Relaxed structures from a DFT study of the hcp Ru(10-10) / 15.6 O atoms per nm² / hcp Ru(10-10) junction

They can include metastable forms and reference structures, such as a clean host or a free molecule. Learned potentials proposed many of the starting structures, and made any amorphous part.

The stack (O9Ru99), relaxed in r2SCAN under constraints:
108
Lattice="6.8862 0 0 3.1517 8.369 0 0 0 37" pbc="T T F"
Ru 5.824 0.837 6.5
Ru 3.7 2.511 6.5
Ru 1.576 4.185 6.5
Ru 6.338 5.858 6.5
Ru 4.214 7.532 6.5
Ru 3.443 0 7.281
Ru 1.319 1.674 7.281
Ru 6.081 3.348 7.281
Ru 3.957 5.021 7.281
Ru 8.719 6.695 7.281
Ru 0 0 8.842
Ru 4.762 1.674 8.842
Ru 2.638 3.348 8.842
Ru 7.4 5.021 8.842
Ru 5.276 6.695 8.842
Ru 2.381 0.837 9.623
Ru 7.143 2.511 9.623
Ru 5.019 4.185 9.623
Ru 2.895 5.858 9.623
Ru 7.657 7.532 9.623
Ru 5.822 0.833 11.181
Ru 3.714 2.502 11.195
Ru 8.462 4.191 11.168
Ru 6.338 5.858 11.177
Ru 4.199 7.542 11.188
Ru 1.305 1.688 11.979
Ru 6.093 3.344 11.988
Ru 3.952 5.017 11.96
Ru 8.71 6.688 11.956
Ru 6.594 8.359 11.956
Ru 4.737 1.682 13.508
Ru 5.296 6.697 13.544
Ru 3.171 8.347 13.507
Ru 2.598 3.353 13.559
Ru 7.408 5.019 13.572
Ru 2.388 0.833 14.282
Ru 5.004 4.162 14.294
Ru 2.916 5.878 14.312
Ru 7.1 2.466 14.353
Ru 7.683 7.572 14.372
Ru 3.704 2.533 15.781
Ru 1.627 4.273 15.844
Ru 6.338 5.888 15.788
Ru 4.243 7.518 15.792
O 6.474 1.653 16.075
Ru 3.979 5.019 16.649
Ru 8.767 6.745 16.569
Ru 6.527 8.322 16.6
Ru 1.448 1.609 16.724
Ru 6.007 3.455 16.732
O 3.298 1.763 17.594
O 7.943 3.536 17.631
O 5.801 5.244 17.656
O 9.157 7.343 18.423
O 0.855 0.981 18.545
O 5.541 2.626 18.546
O 3.384 4.457 18.52
O 6.17 7.646 18.528
Ru 5.896 0.785 19.543
Ru 3.696 2.537 19.479
Ru 1.601 4.154 19.51
Ru 6.342 5.86 19.52
Ru 4.23 7.561 19.541
Ru 8.747 6.694 20.333
Ru 1.359 1.695 20.379
Ru 6.101 3.336 20.366
Ru 3.973 5.025 20.378
Ru 6.629 8.363 20.366
Ru 7.422 5.008 21.806
Ru 4.771 1.644 21.858
Ru 2.662 3.329 21.875
Ru 5.279 6.68 21.869
Ru 3.167 8.353 21.906
Ru 2.396 0.823 22.629
Ru 7.163 2.501 22.625
Ru 5.043 4.168 22.622
Ru 2.906 5.84 22.633
Ru 7.667 7.511 22.627
Ru 5.84 0.824 24.205
Ru 3.718 2.496 24.209
Ru 1.59 4.174 24.221
Ru 6.358 5.84 24.215
Ru 4.232 7.517 24.212
Ru 1.338 1.662 25.005
Ru 6.098 3.335 25.004
Ru 3.973 5.009 25
Ru 8.736 6.68 25.005
Ru 6.614 8.353 25.001
Ru 4.78 1.66 26.557
Ru 2.656 3.334 26.557
Ru 7.418 5.008 26.557
Ru 5.294 6.682 26.557
Ru 3.17 8.356 26.557
Ru 2.399 0.824 27.337
Ru 7.161 2.497 27.337
Ru 5.037 4.171 27.337
Ru 2.913 5.845 27.337
Ru 7.675 7.519 27.337
Ru 5.842 0.824 28.899
Ru 3.718 2.497 28.899
Ru 1.594 4.171 28.899
Ru 6.356 5.845 28.899
Ru 4.232 7.519 28.899
Ru 1.337 1.66 29.679
Ru 6.099 3.334 29.679
Ru 3.975 5.008 29.679
Ru 8.737 6.682 29.679
Ru 6.613 8.356 29.679

One of the parted halves (O5Ru50), relaxed in r2SCAN with the first 20 atoms held:
55
Lattice="6.8862 0 0 3.1517 8.369 0 0 0 37" pbc="T T F"
Ru 5.824 0.837 6.5
Ru 3.7 2.511 6.5
Ru 1.576 4.185 6.5
Ru 6.338 5.858 6.5
Ru 4.214 7.532 6.5
Ru 3.443 0 7.281
Ru 1.319 1.674 7.281
Ru 6.081 3.348 7.281
Ru 3.957 5.021 7.281
Ru 8.719 6.695 7.281
Ru 0 0 8.842
Ru 4.762 1.674 8.842
Ru 2.638 3.348 8.842
Ru 7.4 5.021 8.842
Ru 5.276 6.695 8.842
Ru 2.381 0.837 9.623
Ru 7.143 2.511 9.623
Ru 5.019 4.185 9.623
Ru 2.895 5.858 9.623
Ru 7.657 7.532 9.623
Ru 5.821 0.842 11.181
Ru 3.7 2.51 11.181
Ru 1.575 4.182 11.171
Ru 6.34 5.86 11.179
Ru 4.218 7.527 11.181
Ru 3.442 0.001 11.978
Ru 1.325 1.661 11.973
Ru 6.071 3.361 11.972
Ru 3.965 5.009 11.97
Ru 8.718 6.703 11.958
Ru 2.63 3.34 13.547
Ru 7.408 5.029 13.541
Ru 4.754 1.69 13.562
Ru 5.277 6.691 13.555
Ru 3.151 8.364 13.553
Ru 7.147 2.516 14.25
Ru 2.898 5.859 14.249
Ru 2.354 0.794 14.34
Ru 7.672 7.566 14.33
Ru 5.006 4.18 14.354
Ru 3.658 2.503 15.82
Ru 1.583 4.19 15.784
Ru 6.375 5.86 15.835
Ru 5.876 0.891 15.858
Ru 4.174 7.467 15.854
Ru 1.247 1.825 16.621
Ru 8.721 6.661 16.581
Ru 6.094 3.309 16.723
Ru 3.954 5.044 16.734
Ru 6.73 8.287 16.707
O 3.014 1.561 17.54
O 6.952 6.574 17.633
O 3.54 6.827 17.648
O 6.461 1.516 17.666
O 4.996 4.163 18.025

One of the parted halves (O4Ru50), relaxed in r2SCAN with the first 20 atoms held:
54
Lattice="6.8862 0 0 3.1517 8.369 0 0 0 37" pbc="T T F"
Ru 6.885 0.001 26.554
Ru 4.761 1.675 26.554
Ru 2.637 3.349 26.554
Ru 7.399 5.023 26.554
Ru 5.275 6.697 26.554
Ru 2.38 0.838 27.335
Ru 7.142 2.512 27.335
Ru 5.018 4.186 27.335
Ru 2.894 5.86 27.335
Ru 7.656 7.534 27.335
Ru 5.823 0.838 28.896
Ru 3.699 2.512 28.896
Ru 8.461 4.186 28.896
Ru 6.337 5.86 28.896
Ru 4.212 7.534 28.896
Ru 3.442 0.001 29.677
Ru 1.318 1.675 29.677
Ru 6.08 3.349 29.677
Ru 3.956 5.023 29.677
Ru 8.718 6.697 29.677
O 4.135 0.677 18.575
O 2.016 2.621 18.649
O 4.529 5.856 18.561
O 8.082 5.996 18.55
Ru 8.321 4.269 19.494
Ru 5.806 0.891 19.63
Ru 3.827 2.438 19.555
Ru 6.331 5.82 19.594
Ru 4.261 7.514 19.572
Ru 3.437 0.014 20.339
Ru 1.293 1.663 20.292
Ru 3.973 5.014 20.315
Ru 8.691 6.676 20.34
Ru 6.059 3.318 20.366
Ru 2.64 3.369 21.846
Ru 3.154 8.346 21.842
Ru 4.752 1.674 21.909
Ru 7.408 5.007 21.889
Ru 5.274 6.721 21.872
Ru 2.372 0.856 22.616
Ru 7.14 2.505 22.625
Ru 5.025 4.196 22.635
Ru 2.89 5.852 22.615
Ru 7.655 7.529 22.624
Ru 5.825 0.826 24.22
Ru 3.69 2.518 24.199
Ru 1.577 4.178 24.207
Ru 6.336 5.862 24.219
Ru 4.21 7.533 24.21
Ru 3.438 0.007 24.994
Ru 1.316 1.674 24.995
Ru 6.08 3.347 24.997
Ru 3.961 5.019 24.993
Ru 8.719 6.692 24.995

One of the parted halves (O4Ru50), relaxed in r2SCAN with the first 20 atoms held:
54
Lattice="6.8862 0 0 3.1517 8.369 0 0 0 37" pbc="T T F"
Ru 5.824 0.837 6.5
Ru 3.7 2.511 6.5
Ru 1.576 4.185 6.5
Ru 6.338 5.858 6.5
Ru 4.214 7.532 6.5
Ru 3.443 0 7.281
Ru 1.319 1.674 7.281
Ru 6.081 3.348 7.281
Ru 3.957 5.021 7.281
Ru 8.719 6.695 7.281
Ru 0 0 8.842
Ru 4.762 1.674 8.842
Ru 2.638 3.348 8.842
Ru 7.4 5.021 8.842
Ru 5.276 6.695 8.842
Ru 2.381 0.837 9.623
Ru 7.143 2.511 9.623
Ru 5.019 4.185 9.623
Ru 2.895 5.858 9.623
Ru 7.657 7.532 9.623
Ru 5.823 0.841 11.182
Ru 3.694 2.514 11.184
Ru 8.461 4.187 11.18
Ru 6.34 5.859 11.182
Ru 4.218 7.526 11.183
Ru 3.445 0 11.967
Ru 1.319 1.671 11.957
Ru 6.078 3.355 11.97
Ru 3.965 5.015 11.978
Ru 8.717 6.708 11.957
Ru 2.63 3.337 13.542
Ru 6.887 0.004 13.553
Ru 4.765 1.682 13.562
Ru 7.401 5.028 13.552
Ru 5.283 6.677 13.561
Ru 2.381 0.812 14.305
Ru 7.133 2.527 14.287
Ru 5.015 4.164 14.33
Ru 2.903 5.859 14.268
Ru 7.653 7.556 14.335
Ru 5.849 0.857 15.837
Ru 1.596 4.216 15.811
Ru 4.218 7.519 15.838
Ru 3.681 2.519 15.862
Ru 6.362 5.87 15.884
Ru 8.735 6.643 16.547
Ru 3.395 0.019 16.605
Ru 1.323 1.715 16.584
Ru 3.829 5.095 16.622
Ru 6.218 3.265 16.682
O 5.64 4.912 17.529
O 6.458 1.538 17.626
O 3.124 1.675 17.615
O 3.519 6.857 17.602

One of the parted halves (O5Ru50), relaxed in r2SCAN with the first 20 atoms held:
55
Lattice="6.8862 0 0 3.1517 8.369 0 0 0 37" pbc="T T F"
Ru 6.885 0.001 26.554
Ru 4.761 1.675 26.554
Ru 2.637 3.349 26.554
Ru 7.399 5.023 26.554
Ru 5.275 6.697 26.554
Ru 2.38 0.838 27.335
Ru 7.142 2.512 27.335
Ru 5.018 4.186 27.335
Ru 2.894 5.86 27.335
Ru 7.656 7.534 27.335
Ru 5.823 0.838 28.896
Ru 3.699 2.512 28.896
Ru 8.461 4.186 28.896
Ru 6.337 5.86 28.896
Ru 4.212 7.534 28.896
Ru 3.442 0.001 29.677
Ru 1.318 1.675 29.677
Ru 6.08 3.349 29.677
Ru 3.956 5.023 29.677
Ru 8.718 6.697 29.677
O 10.013 8.349 18.152
O 1.932 2.394 18.544
O 5.405 2.643 18.53
O 4.594 5.703 18.511
O 8.035 5.747 18.636
Ru 5.819 0.861 19.443
Ru 1.711 4.105 19.473
Ru 4.226 7.495 19.454
Ru 3.7 2.478 19.596
Ru 6.266 6.011 19.556
Ru 1.356 1.678 20.341
Ru 6.04 3.284 20.323
Ru 4.009 5.078 20.319
Ru 3.45 0.007 20.393
Ru 8.677 6.69 20.356
Ru 2.653 3.383 21.847
Ru 7.372 4.981 21.836
Ru 10.024 8.367 21.824
Ru 4.764 1.677 21.929
Ru 5.278 6.702 21.928
Ru 2.387 0.846 22.636
Ru 7.143 2.509 22.622
Ru 5.018 4.181 22.624
Ru 2.886 5.875 22.616
Ru 7.647 7.527 22.63
Ru 5.831 0.826 24.207
Ru 3.698 2.52 24.219
Ru 8.46 4.188 24.2
Ru 6.343 5.847 24.204
Ru 4.202 7.547 24.205
Ru 3.441 -0.001 25.006
Ru 1.32 1.677 24.998
Ru 6.084 3.344 24.997
Ru 3.953 5.028 24.996
Ru 8.718 6.696 24.996

One of the parted halves (O3Ru50), relaxed in r2SCAN with the first 20 atoms held:
53
Lattice="6.8862 0 0 3.1517 8.369 0 0 0 37" pbc="T T F"
Ru 5.824 0.837 6.5
Ru 3.7 2.511 6.5
Ru 1.576 4.185 6.5
Ru 6.338 5.858 6.5
Ru 4.214 7.532 6.5
Ru 3.443 0 7.281
Ru 1.319 1.674 7.281
Ru 6.081 3.348 7.281
Ru 3.957 5.021 7.281
Ru 8.719 6.695 7.281
Ru 0 0 8.842
Ru 4.762 1.674 8.842
Ru 2.638 3.348 8.842
Ru 7.4 5.021 8.842
Ru 5.276 6.695 8.842
Ru 2.381 0.837 9.623
Ru 7.143 2.511 9.623
Ru 5.019 4.185 9.623
Ru 2.895 5.858 9.623
Ru 7.657 7.532 9.623
Ru 5.826 0.837 11.183
Ru 3.694 2.516 11.184
Ru 8.459 4.186 11.181
Ru 6.344 5.858 11.182
Ru 4.222 7.527 11.182
Ru 3.444 0.007 11.971
Ru 1.319 1.671 11.976
Ru 6.079 3.338 11.957
Ru 3.956 5.028 11.969
Ru 8.729 6.693 11.962
Ru 7.396 5.017 13.529
Ru 5.278 6.71 13.545
Ru 4.76 1.676 13.561
Ru 2.639 3.358 13.554
Ru 3.159 8.362 13.574
Ru 2.401 0.863 14.318
Ru 7.14 2.49 14.335
Ru 5.012 4.195 14.269
Ru 2.911 5.873 14.339
Ru 7.654 7.524 14.278
Ru 5.802 0.806 15.848
Ru 6.348 5.821 15.815
Ru 3.698 2.555 15.856
Ru 8.44 4.194 15.856
Ru 4.242 7.525 15.869
Ru 1.277 1.756 16.615
Ru 6.105 3.355 16.578
Ru 4.029 5.012 16.594
Ru 8.642 6.702 16.583
Ru 6.646 8.265 16.624
O 5.266 0.037 17.62
O 1.718 0.106 17.575
O 4.383 3.317 17.604

One of the parted halves (O6Ru50), relaxed in r2SCAN with the first 20 atoms held:
56
Lattice="6.8862 0 0 3.1517 8.369 0 0 0 37" pbc="T T F"
Ru 6.885 0.001 26.554
Ru 4.761 1.675 26.554
Ru 2.637 3.349 26.554
Ru 7.399 5.023 26.554
Ru 5.275 6.697 26.554
Ru 2.38 0.838 27.335
Ru 7.142 2.512 27.335
Ru 5.018 4.186 27.335
Ru 2.894 5.86 27.335
Ru 7.656 7.534 27.335
Ru 5.823 0.838 28.896
Ru 3.699 2.512 28.896
Ru 8.461 4.186 28.896
Ru 6.337 5.86 28.896
Ru 4.212 7.534 28.896
Ru 3.442 0.001 29.677
Ru 1.318 1.675 29.677
Ru 6.08 3.349 29.677
Ru 3.956 5.023 29.677
Ru 8.718 6.697 29.677
O 2.627 3.437 18.11
O 3.97 0.64 18.533
O 5.566 2.751 18.549
O 8.044 5.996 18.54
O 4.579 5.719 18.572
O 0.675 0.726 18.673
Ru 3.721 2.486 19.448
Ru 1.612 4.192 19.436
Ru 5.711 0.98 19.515
Ru 4.348 7.444 19.473
Ru 6.343 5.881 19.597
Ru 3.469 0.042 20.347
Ru 6.101 3.369 20.35
Ru 8.692 6.653 20.325
Ru 1.294 1.671 20.364
Ru 3.973 5.036 20.364
Ru 2.62 3.349 21.814
Ru 10.005 8.337 21.842
Ru 4.783 1.677 21.925
Ru 7.383 5.015 21.905
Ru 5.289 6.737 21.867
Ru 2.37 0.855 22.621
Ru 7.148 2.5 22.63
Ru 5.011 4.191 22.624
Ru 2.888 5.856 22.621
Ru 7.653 7.528 22.631
Ru 5.828 0.827 24.199
Ru 3.694 2.522 24.204
Ru 1.581 4.177 24.207
Ru 6.331 5.862 24.216
Ru 4.211 7.534 24.21
Ru 3.441 0.003 25
Ru 1.32 1.675 24.998
Ru 6.082 3.347 25.002
Ru 3.954 5.023 24.997
Ru 8.715 6.694 24.998

One of the parted halves (O4Ru50), relaxed in r2SCAN with the first 20 atoms held:
54
Lattice="6.8862 0 0 3.1517 8.369 0 0 0 37" pbc="T T F"
Ru 5.824 0.837 6.5
Ru 3.7 2.511 6.5
Ru 1.576 4.185 6.5
Ru 6.338 5.858 6.5
Ru 4.214 7.532 6.5
Ru 3.443 0 7.281
Ru 1.319 1.674 7.281
Ru 6.081 3.348 7.281
Ru 3.957 5.021 7.281
Ru 8.719 6.695 7.281
Ru 0 0 8.842
Ru 4.762 1.674 8.842
Ru 2.638 3.348 8.842
Ru 7.4 5.021 8.842
Ru 5.276 6.695 8.842
Ru 2.381 0.837 9.623
Ru 7.143 2.511 9.623
Ru 5.019 4.185 9.623
Ru 2.895 5.858 9.623
Ru 7.657 7.532 9.623
Ru 5.827 0.833 11.182
Ru 3.697 2.517 11.183
Ru 1.576 4.184 11.182
Ru 6.34 5.857 11.18
Ru 4.221 7.529 11.184
Ru 3.445 0.004 11.957
Ru 1.318 1.674 11.967
Ru 6.085 3.336 11.957
Ru 3.95 5.028 11.978
Ru 8.724 6.688 11.97
Ru 5.286 6.707 13.542
Ru 4.764 1.671 13.553
Ru 2.633 3.367 13.561
Ru 7.401 5.016 13.552
Ru 3.152 8.363 13.562
Ru 2.384 0.863 14.305
Ru 7.15 2.489 14.336
Ru 5.013 4.185 14.267
Ru 2.902 5.88 14.33
Ru 7.67 7.518 14.287
Ru 5.802 0.818 15.838
Ru 3.699 2.525 15.838
Ru 6.32 5.829 15.81
Ru 8.442 4.176 15.885
Ru 4.236 7.526 15.862
Ru 6.068 3.402 16.547
Ru 1.371 1.656 16.605
Ru 4.088 4.949 16.623
Ru 6.595 8.329 16.583
Ru 8.584 6.779 16.68
O 2.277 5.132 17.531
O 1.641 0.001 17.615
O 5.194 0.137 17.627
O 4.397 3.188 17.602

One of the parted halves (O5Ru50), relaxed in r2SCAN with the first 20 atoms held:
55
Lattice="6.8862 0 0 3.1517 8.369 0 0 0 37" pbc="T T F"
Ru 6.885 0.001 26.554
Ru 4.761 1.675 26.554
Ru 2.637 3.349 26.554
Ru 7.399 5.023 26.554
Ru 5.275 6.697 26.554
Ru 2.38 0.838 27.335
Ru 7.142 2.512 27.335
Ru 5.018 4.186 27.335
Ru 2.894 5.86 27.335
Ru 7.656 7.534 27.335
Ru 5.823 0.838 28.896
Ru 3.699 2.512 28.896
Ru 8.461 4.186 28.896
Ru 6.337 5.86 28.896
Ru 4.212 7.534 28.896
Ru 3.442 0.001 29.677
Ru 1.318 1.675 29.677
Ru 6.08 3.349 29.677
Ru 3.956 5.023 29.677
Ru 8.718 6.697 29.677
O 10.015 8.353 18.153
O 1.932 2.395 18.545
O 5.405 2.645 18.53
O 4.592 5.704 18.512
O 8.033 5.748 18.636
Ru 5.82 0.863 19.444
Ru 1.709 4.106 19.475
Ru 4.227 7.496 19.454
Ru 3.7 2.479 19.596
Ru 6.266 6.013 19.556
Ru 1.355 1.679 20.342
Ru 6.039 3.285 20.323
Ru 4.009 5.078 20.32
Ru 3.45 0.008 20.393
Ru 8.676 6.691 20.356
Ru 2.653 3.383 21.848
Ru 7.372 4.982 21.837
Ru 10.024 8.367 21.824
Ru 4.764 1.677 21.929
Ru 5.279 6.703 21.928
Ru 2.388 0.847 22.636
Ru 7.143 2.509 22.623
Ru 5.018 4.182 22.625
Ru 2.886 5.876 22.616
Ru 7.648 7.527 22.63
Ru 5.831 0.826 24.207
Ru 3.698 2.52 24.219
Ru 8.46 4.188 24.2
Ru 6.343 5.848 24.204
Ru 4.202 7.547 24.205
Ru 3.441 0 25.006
Ru 1.32 1.677 24.998
Ru 6.084 3.344 24.997
Ru 3.953 5.029 24.996
Ru 8.718 6.696 24.997

One of the parted halves (O5Ru50), relaxed in r2SCAN with the first 20 atoms held:
55
Lattice="6.8862 0 0 3.1517 8.369 0 0 0 37" pbc="T T F"
Ru 5.824 0.837 6.5
Ru 3.7 2.511 6.5
Ru 1.576 4.185 6.5
Ru 6.338 5.858 6.5
Ru 4.214 7.532 6.5
Ru 3.443 0 7.281
Ru 1.319 1.674 7.281
Ru 6.081 3.348 7.281
Ru 3.957 5.021 7.281
Ru 8.719 6.695 7.281
Ru 0 0 8.842
Ru 4.762 1.674 8.842
Ru 2.638 3.348 8.842
Ru 7.4 5.021 8.842
Ru 5.276 6.695 8.842
Ru 2.381 0.837 9.623
Ru 7.143 2.511 9.623
Ru 5.019 4.185 9.623
Ru 2.895 5.858 9.623
Ru 7.657 7.532 9.623
Ru 5.827 0.837 11.181
Ru 3.697 2.517 11.176
Ru 8.458 4.188 11.18
Ru 6.339 5.858 11.175
Ru 4.22 7.534 11.179
Ru 3.445 0.006 11.957
Ru 1.314 1.681 11.972
Ru 6.087 3.336 11.972
Ru 3.946 5.031 11.976
Ru 8.724 6.692 11.964
Ru 5.286 6.698 13.54
Ru 0.008 0.004 13.557
Ru 4.772 1.671 13.559
Ru 2.629 3.358 13.56
Ru 7.399 5.013 13.554
Ru 4.993 4.185 14.25
Ru 2.396 0.852 14.288
Ru 2.912 5.898 14.324
Ru 7.658 7.515 14.28
Ru 7.157 2.508 14.355
Ru 5.798 0.795 15.828
Ru 3.697 2.516 15.848
Ru 1.594 4.203 15.841
Ru 6.298 5.802 15.814
Ru 4.258 7.56 15.865
Ru 4.087 4.916 16.634
Ru 6.589 8.338 16.569
Ru 1.293 1.657 16.744
Ru 6.081 3.361 16.681
Ru 8.561 6.758 16.659
O 2.281 5.139 17.523
O 5.193 0.107 17.619
O 4.283 3.197 17.633
O 4.89 8.246 17.653
O 7.118 2.492 18.041

One of the parted halves (O4Ru50), relaxed in r2SCAN with the first 20 atoms held:
54
Lattice="6.8862 0 0 3.1517 8.369 0 0 0 37" pbc="T T F"
Ru 6.885 0.001 26.554
Ru 4.761 1.675 26.554
Ru 2.637 3.349 26.554
Ru 7.399 5.023 26.554
Ru 5.275 6.697 26.554
Ru 2.38 0.838 27.335
Ru 7.142 2.512 27.335
Ru 5.018 4.186 27.335
Ru 2.894 5.86 27.335
Ru 7.656 7.534 27.335
Ru 5.823 0.838 28.896
Ru 3.699 2.512 28.896
Ru 8.461 4.186 28.896
Ru 6.337 5.86 28.896
Ru 4.212 7.534 28.896
Ru 3.442 0.001 29.677
Ru 1.318 1.675 29.677
Ru 6.08 3.349 29.677
Ru 3.956 5.023 29.677
Ru 8.718 6.697 29.677
O 1.896 2.514 18.562
O 5.449 2.651 18.551
O 4.653 5.699 18.575
O 9.418 7.644 18.649
Ru 5.688 0.923 19.494
Ru 3.698 2.473 19.593
Ru 1.625 4.169 19.573
Ru 6.324 5.912 19.631
Ru 4.343 7.461 19.554
Ru 1.339 1.668 20.315
Ru 6.056 3.33 20.34
Ru 3.954 5.037 20.339
Ru 8.696 6.686 20.292
Ru 6.575 8.34 20.366
Ru 6.891 0.022 21.847
Ru 7.405 5 21.842
Ru 4.773 1.66 21.89
Ru 2.639 3.374 21.872
Ru 5.268 6.697 21.909
Ru 2.39 0.849 22.634
Ru 7.141 2.505 22.615
Ru 5.018 4.182 22.624
Ru 2.888 5.878 22.616
Ru 7.656 7.528 22.625
Ru 5.827 0.831 24.207
Ru 3.7 2.515 24.22
Ru 8.459 4.186 24.21
Ru 6.34 5.848 24.22
Ru 4.205 7.54 24.199
Ru 3.443 -0.001 24.997
Ru 1.325 1.672 24.993
Ru 6.082 3.345 24.995
Ru 3.952 5.029 24.994
Ru 8.717 6.696 24.995

One of the parted halves (O3Ru50), relaxed in r2SCAN with the first 20 atoms held:
53
Lattice="6.8862 0 0 3.1517 8.369 0 0 0 37" pbc="T T F"
Ru 5.824 0.837 6.5
Ru 3.7 2.511 6.5
Ru 1.576 4.185 6.5
Ru 6.338 5.858 6.5
Ru 4.214 7.532 6.5
Ru 3.443 0 7.281
Ru 1.319 1.674 7.281
Ru 6.081 3.348 7.281
Ru 3.957 5.021 7.281
Ru 8.719 6.695 7.281
Ru 0 0 8.842
Ru 4.762 1.674 8.842
Ru 2.638 3.348 8.842
Ru 7.4 5.021 8.842
Ru 5.276 6.695 8.842
Ru 2.381 0.837 9.623
Ru 7.143 2.511 9.623
Ru 5.019 4.185 9.623
Ru 2.895 5.858 9.623
Ru 7.657 7.532 9.623
Ru 5.826 0.837 11.183
Ru 3.694 2.516 11.184
Ru 8.459 4.185 11.181
Ru 6.344 5.858 11.182
Ru 4.221 7.527 11.182
Ru 3.443 0.007 11.971
Ru 1.319 1.671 11.976
Ru 6.079 3.338 11.957
Ru 3.955 5.028 11.969
Ru 8.729 6.692 11.962
Ru 7.396 5.016 13.529
Ru 5.277 6.71 13.545
Ru 4.76 1.676 13.561
Ru 2.638 3.357 13.554
Ru 3.159 8.362 13.573
Ru 2.4 0.862 14.318
Ru 7.139 2.49 14.335
Ru 5.012 4.194 14.269
Ru 2.911 5.872 14.339
Ru 7.654 7.523 14.278
Ru 5.801 0.806 15.848
Ru 6.348 5.82 15.815
Ru 3.697 2.555 15.856
Ru 8.44 4.193 15.856
Ru 4.242 7.525 15.869
Ru 1.277 1.755 16.615
Ru 6.104 3.355 16.578
Ru 4.029 5.011 16.594
Ru 8.641 6.701 16.583
Ru 6.645 8.263 16.624
O 5.265 0.036 17.621
O 1.717 0.105 17.575
O 4.383 3.316 17.604

One of the parted halves (O6Ru50), relaxed in r2SCAN with the first 20 atoms held:
56
Lattice="6.8862 0 0 3.1517 8.369 0 0 0 37" pbc="T T F"
Ru 6.885 0.001 26.554
Ru 4.761 1.675 26.554
Ru 2.637 3.349 26.554
Ru 7.399 5.023 26.554
Ru 5.275 6.697 26.554
Ru 2.38 0.838 27.335
Ru 7.142 2.512 27.335
Ru 5.018 4.186 27.335
Ru 2.894 5.86 27.335
Ru 7.656 7.534 27.335
Ru 5.823 0.838 28.896
Ru 3.699 2.512 28.896
Ru 8.461 4.186 28.896
Ru 6.337 5.86 28.896
Ru 4.212 7.534 28.896
Ru 3.442 0.001 29.677
Ru 1.318 1.675 29.677
Ru 6.08 3.349 29.677
Ru 3.956 5.023 29.677
Ru 8.718 6.697 29.677
O 6.875 0.087 18.109
O 5.407 2.646 18.539
O 4.483 5.662 18.532
O 6.08 7.773 18.549
O 1.941 2.371 18.572
O 8.075 5.747 18.673
Ru 5.859 0.844 19.435
Ru 4.235 7.507 19.448
Ru 1.711 4.096 19.469
Ru 6.224 6.001 19.515
Ru 3.707 2.532 19.598
Ru 6.055 3.305 20.324
Ru 3.983 5.063 20.347
Ru 3.462 0.021 20.35
Ru 1.335 1.688 20.364
Ru 8.693 6.693 20.364
Ru 6.868 0.001 21.814
Ru 7.367 4.99 21.842
Ru 4.745 1.667 21.905
Ru 2.651 3.388 21.866
Ru 5.296 6.698 21.925
Ru 2.373 0.844 22.623
Ru 7.136 2.509 22.621
Ru 5.015 4.18 22.631
Ru 2.884 5.876 22.621
Ru 7.662 7.522 22.63
Ru 5.829 0.83 24.207
Ru 3.693 2.515 24.215
Ru 8.459 4.187 24.21
Ru 6.342 5.848 24.199
Ru 4.208 7.543 24.203
Ru 1.316 1.675 24.997
Ru 6.077 3.346 24.997
Ru 3.955 5.024 24.999
Ru 8.719 6.697 24.998
Ru 6.595 8.368 25.002
